Relaxed structures from a DFT study of a vacancy of Pd in free-standing monolayer PdSe2 (pentagonal)

They can include metastable forms and reference structures, such as a clean host or a free molecule. Learned potentials proposed many of the starting structures, and made any amorphous part.

A slab (Pd23Se48, net moment 2 μB), relaxed in HSE06:
71
Lattice="17.0428 11.6918 0 -17.0428 11.6918 0 0 0 17" pbc="T T F"
Se 2.873 4.379 7.712
Se -1.239 7.233 7.747
Se 14.2 10.133 7.748
Se -1.163 1.344 7.78
Se -2.807 4.296 7.764
Se -6.937 7.235 7.775
Se 10.129 7.241 7.766
Se 4.466 7.276 7.75
Se -8.556 10.174 7.78
Se -2.851 10.153 7.755
Se 2.846 10.172 7.773
Se 8.53 10.177 7.768
Se -6.955 13.078 7.796
Se -1.258 13.065 7.762
Se 4.442 13.088 7.793
Se 10.13 13.092 7.766
Se -8.526 16.018 7.782
Se -2.861 15.983 7.777
Se 2.835 15.985 7.781
Se 8.526 16.017 7.802
Se -1.258 18.884 7.776
Se 4.4 18.94 7.821
Se -14.29 10.138 7.864
Se -12.743 13.172 7.879
Pd -0.555 3.606 8.448
Pd 5.076 3.667 8.489
Pd -3.456 6.534 8.485
Pd -9.155 6.558 8.529
Pd 2.241 6.586 8.469
Pd 7.909 6.567 8.507
Pd -6.324 9.467 8.504
Pd -0.627 9.465 8.496
Pd 5.072 9.493 8.514
Pd 10.75 9.474 8.497
Pd -9.192 12.413 8.508
Pd -3.48 12.378 8.504
Pd 2.216 12.391 8.515
Pd 7.912 12.404 8.52
Pd 13.623 12.37 8.498
Pd -6.318 15.309 8.522
Pd -0.64 15.29 8.512
Pd 5.059 15.318 8.528
Pd 10.757 15.315 8.511
Pd -3.477 18.215 8.511
Pd 2.192 18.197 8.544
Pd -0.644 21.117 8.513
Pd -12.056 9.484 8.551
Se 1.68 2.948 9.127
Se -16.906 11.613 9.111
Se -4.052 2.916 9.229
Se 0.032 5.839 9.188
Se -5.674 5.856 9.239
Se 5.689 5.897 9.237
Se -9.806 8.797 9.243
Se -4.095 8.764 9.217
Se 1.597 8.794 9.241
Se 7.294 8.798 9.245
Se -11.451 11.748 9.216
Se -0.01 11.693 9.237
Se 11.389 11.706 9.22
Se -4.082 20.458 9.232
Se -5.7 11.691 9.252
Se 5.691 11.717 9.267
Se -9.771 14.648 9.259
Se -4.098 14.606 9.255
Se 1.586 14.612 9.254
Se 7.283 14.631 9.268
Se -5.697 17.542 9.254
Se -0.032 17.511 9.267
Se 5.671 17.553 9.269
Se 1.561 20.408 9.288

A slab (Pd23Se48), relaxed in HSE06:
71
Lattice="17.0428 11.6918 0 -17.0428 11.6918 0 0 0 17" pbc="T T F"
Se -1.187 1.349 7.669
Se -2.821 4.313 7.711
Se 2.883 4.344 7.69
Se -1.236 7.231 7.749
Se 10.126 7.233 7.749
Se 4.457 7.258 7.723
Se 14.205 10.133 7.701
Se 2.837 10.169 7.746
Se 8.526 10.171 7.722
Se 10.124 13.093 7.709
Se -6.937 7.25 7.781
Se -8.553 10.18 7.833
Se -2.849 10.157 7.784
Se -6.954 13.076 7.833
Se -1.257 13.072 7.786
Se 4.431 13.097 7.753
Se -8.53 16.002 7.797
Se -2.857 15.989 7.794
Se 2.825 16.013 7.782
Se 8.52 16.028 7.759
Se -1.251 18.902 7.782
Se 4.399 18.978 7.833
Se -12.74 13.111 7.945
Se -14.261 10.241 7.982
Pd -0.57 3.591 8.372
Pd 2.237 6.557 8.447
Pd 13.617 12.372 8.427
Pd 5.065 3.638 8.511
Pd -3.456 6.535 8.479
Pd -9.156 6.56 8.521
Pd 7.904 6.559 8.489
Pd -6.319 9.471 8.538
Pd -0.621 9.459 8.504
Pd 5.066 9.486 8.47
Pd 10.747 9.475 8.457
Pd -3.476 12.384 8.535
Pd 2.216 12.393 8.499
Pd 7.907 12.403 8.463
Pd -6.316 15.312 8.541
Pd -0.635 15.3 8.527
Pd 5.052 15.327 8.495
Pd 10.75 15.316 8.461
Pd -3.473 18.228 8.509
Pd -0.634 21.149 8.488
Pd -12.042 9.504 8.628
Pd -9.186 12.415 8.572
Pd 2.194 18.23 8.552
Se 1.649 2.853 9.017
Se -16.915 11.676 9.057
Se -4.058 2.915 9.166
Se -5.675 5.846 9.219
Se 0.033 5.809 9.167
Se 5.682 5.885 9.216
Se -4.089 8.759 9.241
Se 1.607 8.774 9.217
Se 7.288 8.798 9.204
Se 0 11.69 9.245
Se 5.688 11.715 9.212
Se 11.385 11.71 9.165
Se 7.28 14.63 9.215
Se -5.695 17.554 9.249
Se -4.082 20.476 9.202
Se -9.791 8.783 9.288
Se -11.423 11.746 9.331
Se -5.693 11.694 9.29
Se -4.095 14.616 9.276
Se 1.594 14.617 9.251
Se -9.773 14.654 9.298
Se -0.027 17.529 9.275
Se 5.667 17.556 9.251
Se 1.548 20.443 9.31

A slab (Pd23Se48, charge -1, net moment 1 μB), relaxed in r2SCAN+rVV10:
71
Lattice="16.9274 11.692 0 -16.9274 11.692 0 0 0 18" pbc="T T F"
Se -2.863 4.321 8.149
Se -1.233 1.338 8.158
Se 2.849 4.31 8.153
Se -1.227 7.236 8.2
Se 4.446 7.245 8.202
Se 10.063 7.24 8.232
Se -2.838 10.162 8.239
Se 2.809 10.171 8.226
Se 8.444 10.17 8.233
Se 14.085 10.151 8.199
Se -1.223 13.086 8.244
Se 10.048 13.087 8.231
Se 8.439 16.023 8.245
Se -6.883 7.252 8.26
Se -8.493 10.166 8.304
Se -12.52 13.07 8.31
Se -6.867 13.088 8.253
Se 4.41 13.104 8.253
Se -8.478 16.004 8.258
Se -2.834 16.011 8.251
Se 2.802 16.038 8.29
Se -1.229 18.931 8.258
Se 4.373 19.007 8.367
Se -14.105 10.309 8.555
Pd -0.62 3.593 8.826
Pd 2.226 6.535 8.917
Pd 13.475 12.385 8.949
Pd 5.042 3.614 8.99
Pd -3.439 6.541 8.963
Pd 7.849 6.55 8.994
Pd -9.088 6.555 9.038
Pd -6.261 9.473 9.021
Pd -0.619 9.459 8.979
Pd 5.023 9.474 8.985
Pd 10.659 9.472 8.988
Pd -9.076 12.403 9.049
Pd -3.437 12.39 9.004
Pd 2.199 12.394 9.003
Pd 7.836 12.398 8.998
Pd -6.26 15.317 9.01
Pd -0.624 15.314 9.018
Pd 5.017 15.329 9.024
Pd 10.66 15.315 8.98
Pd -3.449 18.239 9.003
Pd -0.642 21.176 9.011
Pd 2.172 18.253 9.087
Pd -11.909 9.502 9.173
Se 1.576 2.788 9.447
Se 0.025 5.78 9.633
Se -0.012 0.027 9.695
Se -4.034 2.93 9.695
Se -5.645 5.844 9.741
Se 5.63 5.858 9.742
Se 1.596 8.75 9.714
Se 7.234 8.777 9.748
Se 11.266 11.7 9.746
Se -4.049 20.476 9.739
Se -9.666 8.775 9.848
Se -4.04 8.765 9.757
Se -5.65 11.701 9.77
Se -0.012 11.684 9.752
Se 5.623 11.702 9.759
Se -11.295 11.758 9.842
Se -9.683 14.637 9.8
Se -4.045 14.619 9.767
Se 1.589 14.617 9.779
Se 7.237 14.627 9.763
Se -5.663 17.549 9.765
Se -0.048 17.544 9.8
Se 5.627 17.553 9.801
Se 1.551 20.479 9.851

A slab (Pd23Se48, charge -2), relaxed in r2SCAN+rVV10:
71
Lattice="16.9274 11.692 0 -16.9274 11.692 0 0 0 18" pbc="T T F"
Se -12.301 13.076 7.875
Se 2.838 4.282 8.009
Se 4.462 7.246 8.089
Se -2.859 4.288 8.236
Se -6.877 7.244 8.247
Se -1.225 7.212 8.206
Se 10.086 7.249 8.223
Se -8.464 10.159 8.209
Se -2.826 10.159 8.229
Se 2.804 10.183 8.177
Se 8.447 10.177 8.229
Se -6.809 13.098 8.155
Se -8.441 16.011 8.157
Se 14.079 10.151 8.336
Se -1.207 13.102 8.261
Se 4.403 13.125 8.259
Se 10.049 13.083 8.291
Se -2.813 16.036 8.302
Se 8.437 16.02 8.256
Se -1.233 1.261 8.4
Se 2.787 16.065 8.355
Se -1.222 18.958 8.383
Se 4.316 19.043 8.412
Se -14.139 10.409 8.728
Pd 5.064 3.606 8.781
Pd 2.255 6.514 8.81
Pd -0.61 3.561 8.882
Pd 7.857 6.543 8.915
Pd 5.017 9.468 8.919
Pd -9.026 12.408 8.914
Pd -3.435 6.53 8.985
Pd -9.091 6.567 9.016
Pd -0.609 9.446 8.959
Pd -6.248 9.472 8.976
Pd 10.641 9.47 9.035
Pd -3.421 12.39 8.994
Pd 2.201 12.394 9.001
Pd 7.822 12.399 9.007
Pd -6.24 15.319 8.964
Pd 5.01 15.343 9.043
Pd 10.65 15.317 9.026
Pd -11.915 9.537 9.121
Pd 13.428 12.381 9.086
Pd -0.616 15.321 9.081
Pd -3.455 18.246 9.082
Pd 2.146 18.275 9.192
Pd -0.663 21.182 9.218
Se 1.613 2.687 9.274
Se 0.086 5.746 9.591
Se 5.624 5.83 9.616
Se 1.615 8.725 9.647
Se -11.293 11.836 9.601
Se -4.036 8.768 9.745
Se 7.214 8.753 9.697
Se -5.647 11.706 9.71
Se -0.002 11.665 9.743
Se 5.609 11.686 9.74
Se -9.676 14.639 9.663
Se -4.062 2.937 9.793
Se -5.649 5.853 9.755
Se -9.667 8.809 9.767
Se 11.211 11.691 9.845
Se -4.046 14.612 9.77
Se 1.597 14.606 9.824
Se 7.228 14.629 9.773
Se -5.685 17.54 9.775
Se 5.627 17.577 9.796
Se -4.085 20.469 9.84
Se -0.061 17.544 9.911
Se 1.562 20.507 9.994
Se 16.703 11.712 10.125

A slab (Pd23Se48, charge -1, net moment 1 μB), relaxed in HSE06:
71
Lattice="17.0428 11.6918 0 -17.0428 11.6918 0 0 0 17" pbc="T T F"
Se -2.868 4.329 7.649
Se -1.24 1.347 7.651
Se 2.869 4.309 7.7
Se -1.24 7.238 7.729
Se 4.464 7.239 7.736
Se 10.118 7.229 7.75
Se 2.835 10.167 7.748
Se 8.511 10.164 7.73
Se 14.205 10.154 7.687
Se 10.106 13.087 7.712
Se 8.505 16.027 7.749
Se -6.941 7.258 7.794
Se -2.85 10.162 7.782
Se -6.929 13.083 7.823
Se -1.247 13.081 7.78
Se 4.428 13.099 7.76
Se -8.532 15.993 7.815
Se -2.846 16.003 7.784
Se 2.833 16.03 7.799
Se -1.248 18.92 7.759
Se -8.54 10.164 7.864
Se -12.647 13.075 7.883
Se 4.4 18.999 7.876
Se -14.179 10.289 8.035
Pd -0.625 3.602 8.324
Pd 2.239 6.538 8.433
Pd 13.577 12.389 8.409
Pd 10.733 15.315 8.448
Pd 5.066 3.617 8.521
Pd -3.462 6.543 8.457
Pd 7.901 6.549 8.504
Pd -9.15 6.555 8.543
Pd -0.623 9.463 8.49
Pd 5.057 9.476 8.477
Pd 10.735 9.472 8.455
Pd -3.462 12.391 8.531
Pd 2.215 12.395 8.499
Pd 7.893 12.398 8.467
Pd -6.304 15.317 8.542
Pd -0.627 15.313 8.519
Pd 5.053 15.326 8.509
Pd -3.471 18.24 8.492
Pd -0.636 21.172 8.477
Pd -6.303 9.474 8.552
Pd -9.147 12.4 8.59
Pd 2.191 18.251 8.566
Pd -11.988 9.495 8.675
Se 1.566 2.808 8.964
Se 0.034 0.023 9.116
Se -4.073 2.933 9.136
Se 0.03 5.79 9.123
Se -5.672 5.839 9.207
Se 5.679 5.869 9.238
Se 1.598 8.759 9.199
Se 7.276 8.787 9.212
Se 0.002 11.69 9.238
Se 5.677 11.708 9.217
Se 11.359 11.705 9.174
Se 1.595 14.622 9.25
Se 7.28 14.627 9.216
Se -5.688 17.561 9.246
Se -4.081 20.488 9.181
Se -4.074 8.763 9.251
Se -5.676 11.703 9.287
Se -11.373 11.751 9.348
Se -9.774 14.635 9.311
Se -4.081 14.625 9.267
Se -0.034 17.55 9.261
Se 5.67 17.551 9.27
Se 1.561 20.48 9.299
Se -9.745 8.769 9.351

A slab (Pd23Se48, charge -2), relaxed in HSE06:
71
Lattice="17.0428 11.6918 0 -17.0428 11.6918 0 0 0 17" pbc="T T F"
Se -12.418 13.096 7.339
Se 2.834 4.286 7.532
Se 4.479 7.247 7.607
Se -1.245 7.212 7.719
Se 10.144 7.248 7.749
Se -8.513 10.145 7.713
Se -2.839 10.157 7.741
Se 2.832 10.182 7.696
Se -6.872 13.097 7.664
Se -8.49 16.013 7.669
Se -2.871 4.287 7.766
Se -6.934 7.237 7.765
Se 8.518 10.175 7.762
Se -1.227 13.1 7.777
Se 4.426 13.118 7.787
Se 10.111 13.078 7.828
Se -2.819 16.034 7.826
Se 8.507 16.013 7.786
Se 14.205 10.16 7.904
Se 2.821 16.051 7.877
Se -1.24 18.954 7.915
Se 4.34 19.018 7.93
Se -1.234 1.259 7.979
Se -14.224 10.338 8.143
Pd 5.083 3.613 8.247
Pd 2.266 6.524 8.304
Pd -0.619 3.57 8.416
Pd 7.908 6.543 8.414
Pd -0.617 9.449 8.448
Pd 5.05 9.469 8.417
Pd -9.101 12.4 8.378
Pd -3.459 6.533 8.483
Pd -9.153 6.564 8.517
Pd -6.293 9.471 8.463
Pd 10.718 9.469 8.544
Pd -3.448 12.39 8.482
Pd 2.215 12.394 8.5
Pd 7.879 12.398 8.517
Pd -6.288 15.319 8.456
Pd 10.724 15.317 8.537
Pd -11.993 9.526 8.584
Pd 13.532 12.388 8.622
Pd -0.619 15.319 8.582
Pd 5.047 15.339 8.551
Pd -3.477 18.245 8.585
Pd 2.165 18.264 8.695
Pd -0.652 21.175 8.753
Se 1.612 2.759 8.857
Se -11.378 11.837 9.021
Se 0.09 5.77 9.069
Se 5.67 5.834 9.084
Se 1.61 8.737 9.123
Se -9.774 14.628 9.096
Se -5.678 5.859 9.235
Se -9.741 8.81 9.234
Se -4.076 8.775 9.214
Se 7.25 8.754 9.174
Se -5.68 11.71 9.171
Se 0.005 11.67 9.212
Se 5.658 11.688 9.222
Se -4.087 14.613 9.237
Se -4.099 2.951 9.287
Se 11.302 11.691 9.336
Se 1.599 14.606 9.303
Se 7.269 14.631 9.259
Se -5.713 17.54 9.25
Se 5.675 17.576 9.281
Se -4.122 20.466 9.33
Se -0.048 17.541 9.393
Se 1.596 20.502 9.468
Se 16.849 11.692 9.661

A slab (Pd23Se48, charge +1, net moment 1 μB), relaxed in rev-vdW-DF2:
71
Lattice="17.0348 11.7633 0 -17.0348 11.7633 0 0 0 18" pbc="T T F"
Se -1.183 1.359 8.095
Se 2.884 4.374 8.138
Se 14.187 10.19 8.146
Se -2.828 4.347 8.177
Se -6.925 7.296 8.231
Se -1.234 7.283 8.185
Se 4.457 7.306 8.18
Se 10.129 7.282 8.198
Se -2.854 10.229 8.223
Se 2.826 10.234 8.196
Se 8.514 10.24 8.17
Se -1.248 13.159 8.235
Se 4.435 13.187 8.207
Se 10.122 13.183 8.151
Se -2.865 16.091 8.247
Se 2.818 16.123 8.236
Se 8.503 16.13 8.223
Se -1.243 19.027 8.245
Se -8.559 10.26 8.31
Se -6.945 13.157 8.299
Se -8.534 16.105 8.256
Se 4.419 19.107 8.311
Se -14.256 10.319 8.487
Se -12.756 13.183 8.477
Pd -0.567 3.607 8.827
Pd 2.226 6.592 8.931
Pd 10.741 9.534 8.937
Pd 13.616 12.44 8.898
Pd 7.902 12.478 8.946
Pd 5.058 3.652 9.024
Pd -9.147 6.596 9.022
Pd -3.459 6.578 8.956
Pd 7.901 6.6 8.974
Pd -6.315 9.527 9.024
Pd -0.621 9.515 8.981
Pd 5.061 9.543 8.957
Pd -3.473 12.46 9.02
Pd 2.214 12.469 8.982
Pd -6.313 15.404 9.032
Pd -0.633 15.395 9.01
Pd 5.049 15.424 8.989
Pd 10.744 15.411 8.952
Pd -3.472 18.339 8.997
Pd -0.629 21.286 8.967
Pd -9.188 12.498 9.088
Pd 2.202 18.347 9.051
Pd -12.038 9.569 9.17
Se 1.65 2.861 9.517
Se -16.888 11.753 9.528
Se -4.05 2.915 9.674
Se 0.009 5.837 9.675
Se -5.682 5.88 9.746
Se 5.673 5.914 9.733
Se -4.074 8.81 9.749
Se 1.611 8.819 9.735
Se 7.293 8.849 9.72
Se 5.676 11.78 9.729
Se 11.37 11.78 9.675
Se 7.282 14.709 9.745
Se -4.075 20.595 9.719
Se -9.776 8.825 9.808
Se -5.692 11.756 9.82
Se -0.007 11.753 9.758
Se -4.084 14.698 9.796
Se 1.602 14.703 9.771
Se -9.755 14.751 9.838
Se -0.03 17.629 9.794
Se -5.701 17.656 9.77
Se 5.663 17.653 9.793
Se -11.418 11.815 9.905
Se 1.543 20.561 9.854

A slab (Pd23Se48), relaxed in rev-vdW-DF2:
71
Lattice="17.0348 11.7633 0 -17.0348 11.7633 0 0 0 18" pbc="T T F"
Se -1.226 1.371 8.026
Se -2.857 4.362 8.124
Se 14.185 10.202 8.126
Se 2.884 4.34 8.168
Se -1.233 7.284 8.202
Se 4.455 7.287 8.199
Se 10.12 7.278 8.217
Se 2.826 10.233 8.215
Se 8.508 10.231 8.188
Se 4.43 13.186 8.218
Se 10.114 13.177 8.162
Se 8.501 16.132 8.219
Se -1.238 19.04 8.236
Se -6.93 7.307 8.261
Se -8.554 10.246 8.349
Se -2.853 10.229 8.262
Se -6.941 13.161 8.32
Se -1.243 13.165 8.265
Se -8.538 16.094 8.284
Se -2.855 16.1 8.26
Se 2.819 16.139 8.263
Se 4.419 19.127 8.334
Se -14.195 10.391 8.539
Se -12.715 13.136 8.49
Pd -0.602 3.605 8.786
Pd 2.226 6.568 8.944
Pd 10.737 9.531 8.949
Pd 13.598 12.451 8.876
Pd 10.737 15.407 8.945
Pd -0.625 21.312 8.939
Pd -9.148 6.595 9.041
Pd -3.458 6.58 8.967
Pd 7.896 6.589 8.999
Pd -0.619 9.513 9.005
Pd 5.057 9.532 8.97
Pd -3.467 12.465 9.047
Pd 2.214 12.469 9.002
Pd 7.896 12.473 8.957
Pd -0.628 15.406 9.032
Pd 5.048 15.425 9.001
Pd -3.466 18.349 8.999
Pd 5.055 3.627 9.06
Pd -6.308 9.531 9.062
Pd -9.17 12.488 9.126
Pd -6.308 15.407 9.051
Pd 2.203 18.37 9.059
Pd -12.004 9.57 9.215
Se 1.591 2.783 9.459
Se -16.926 11.803 9.508
Se -4.051 2.928 9.657
Se 0.01 5.81 9.67
Se -5.676 5.868 9.747
Se 1.61 8.799 9.741
Se 7.285 8.838 9.74
Se 5.673 11.773 9.738
Se 11.37 11.776 9.682
Se 7.281 14.709 9.744
Se -4.068 20.607 9.715
Se 5.668 5.898 9.764
Se -4.072 8.806 9.788
Se -5.685 11.762 9.842
Se -0.002 11.752 9.786
Se -4.079 14.708 9.813
Se 1.602 14.706 9.789
Se -5.691 17.66 9.781
Se -0.027 17.652 9.802
Se 5.661 17.653 9.804
Se 1.545 20.6 9.832
Se -9.749 8.813 9.882
Se -9.756 14.737 9.873
Se -11.382 11.805 9.974

A slab (Pd23Se48, charge -1, net moment 1 μB), relaxed in rev-vdW-DF2:
71
Lattice="17.0348 11.7633 0 -17.0348 11.7633 0 0 0 18" pbc="T T F"
Se -1.245 1.346 8.125
Se 2.876 4.34 8.13
Se -2.88 4.354 8.119
Se -1.238 7.286 8.178
Se 4.473 7.292 8.183
Se 10.125 7.286 8.221
Se -2.853 10.23 8.229
Se 2.832 10.238 8.212
Se 8.503 10.235 8.216
Se 14.181 10.214 8.183
Se -1.235 13.171 8.24
Se 4.434 13.19 8.244
Se 10.107 13.172 8.213
Se 8.494 16.127 8.237
Se -6.933 7.302 8.257
Se -8.545 10.231 8.312
Se -12.617 13.145 8.329
Se -6.914 13.17 8.254
Se -8.527 16.102 8.251
Se -2.848 16.113 8.25
Se 2.826 16.142 8.29
Se -1.239 19.049 8.256
Se 4.397 19.133 8.377
Se -14.185 10.39 8.586
Pd -0.626 3.615 8.798
Pd 2.242 6.575 8.904
Pd 13.561 12.46 8.935
Pd 5.074 3.635 8.993
Pd -3.461 6.582 8.951
Pd 7.9 6.589 8.99
Pd -6.299 9.531 9.031
Pd -0.622 9.517 8.974
Pd 5.057 9.532 8.977
Pd 10.727 9.53 8.983
Pd -3.458 12.467 9.012
Pd 2.214 12.47 9.004
Pd 7.887 12.473 8.993
Pd -6.298 15.41 9.018
Pd -0.628 15.408 9.028
Pd 5.05 15.422 9.032
Pd 10.728 15.409 8.973
Pd -3.471 18.351 9.01
Pd -0.644 21.306 9.011
Pd -9.144 6.595 9.052
Pd -9.132 12.48 9.066
Pd 2.186 18.365 9.102
Pd -11.981 9.561 9.204
Se 1.578 2.787 9.419
Se 0.031 5.806 9.626
Se 0.008 0.032 9.678
Se -4.06 2.945 9.69
Se -5.672 5.874 9.747
Se 5.669 5.892 9.746
Se 1.603 8.797 9.716
Se 11.344 11.77 9.747
Se -4.078 20.601 9.749
Se -4.065 8.813 9.767
Se 7.278 8.827 9.752
Se -0.006 11.749 9.763
Se -5.679 11.769 9.791
Se 5.664 11.768 9.766
Se -9.75 14.726 9.819
Se -4.075 14.705 9.787
Se 1.597 14.701 9.795
Se 7.281 14.71 9.776
Se -0.045 17.648 9.822
Se -5.696 17.654 9.779
Se 5.667 17.655 9.824
Se -9.727 8.823 9.881
Se -11.36 11.829 9.878
Se 1.553 20.601 9.876

A slab (Pd23Se48, charge -2), relaxed in rev-vdW-DF2:
71
Lattice="17.0348 11.7633 0 -17.0348 11.7633 0 0 0 18" pbc="T T F"
Se 2.893 4.311 7.954
Se -12.411 13.114 8.01
Se -2.899 4.331 8.13
Se -1.241 7.267 8.14
Se 4.495 7.295 8.067
Se -1.276 1.273 8.245
Se 10.144 7.294 8.209
Se -2.846 10.23 8.203
Se 8.501 10.243 8.212
Se 2.83 10.254 8.155
Se -6.865 13.178 8.17
Se -1.218 13.188 8.244
Se -8.498 16.105 8.169
Se -6.938 7.298 8.253
Se -8.527 10.225 8.268
Se 14.167 10.204 8.274
Se 4.428 13.217 8.258
Se 10.099 13.168 8.262
Se -2.828 16.137 8.292
Se 8.482 16.128 8.256
Se 2.813 16.181 8.378
Se -1.233 19.075 8.372
Se 4.346 19.187 8.482
Pd -0.632 3.58 8.744
Pd 5.096 3.618 8.819
Pd 2.269 6.547 8.764
Pd -3.459 6.574 8.935
Pd 7.906 6.583 8.918
Pd -0.614 9.502 8.928
Pd 5.049 9.527 8.914
Se -14.192 10.523 8.874
Pd -6.286 9.529 8.998
Pd 10.708 9.529 9.02
Pd -9.076 12.486 8.988
Pd -3.441 12.468 8.993
Pd 2.214 12.471 8.999
Pd 7.869 12.473 9.005
Pd 13.504 12.455 9.01
Pd -6.28 15.412 8.977
Pd 10.714 15.412 9.002
Se 1.585 2.654 9.126
Pd -9.148 6.604 9.065
Pd -0.621 15.414 9.083
Pd 5.042 15.439 9.071
Pd -3.478 18.358 9.079
Pd 2.159 18.394 9.235
Pd -0.668 21.323 9.18
Pd -11.975 9.598 9.256
Se 0.082 5.754 9.518
Se 5.661 5.866 9.625
Se 1.615 8.76 9.62
Se -4.079 2.952 9.731
Se -5.668 5.879 9.747
Se -4.054 8.813 9.744
Se 7.256 8.804 9.704
Se 0 11.725 9.74
Se -5.671 11.774 9.737
Se -9.739 14.737 9.724
Se 5.646 11.752 9.754
Se 11.293 11.763 9.828
Se -11.33 11.905 9.754
Se -4.073 14.699 9.785
Se 1.598 14.687 9.843
Se 7.274 14.711 9.796
Se -5.717 17.647 9.787
Se -4.109 20.6 9.827
Se -9.708 8.847 9.87
Se -0.067 17.647 9.931
Se 5.669 17.674 9.86
Se 16.84 11.827 9.989
Se 1.535 20.63 10.046
